Relaxed point defects in Ca2Pd2Cd (Immm)

Each is one defect in a periodic cell, named by the atoms that it adds and removes. Nearby atoms may have rearranged, and its site needn't be the most stable one. Unless it was free, the lattice is the bulk crystal's, which may come from another functional.

One interstitial H atom (Ca4Cd2HPd4), relaxed in r2SCAN with the lattice free:
11
Lattice="2.2652 -2.9337 4.3172 -2.2652 -2.9337 -4.3172 4.6278 0.0001 -8.6856" pbc="T T T"
H 3.137 -2.932 -8.744
Ca 4.689 -2.932 -6.974
Ca 0.07 -2.932 -6.891
Pd 4.612 -4.35 -4.348
Cd -2.172 -2.932 -4.325
Cd 2.286 -2.932 -4.324
Pd 4.612 -1.514 -4.348
Ca 0.105 -2.932 -1.785
Ca 4.616 -2.932 -1.703
Pd 2.328 -4.273 -0.01
Pd 2.328 -1.59 -0.01
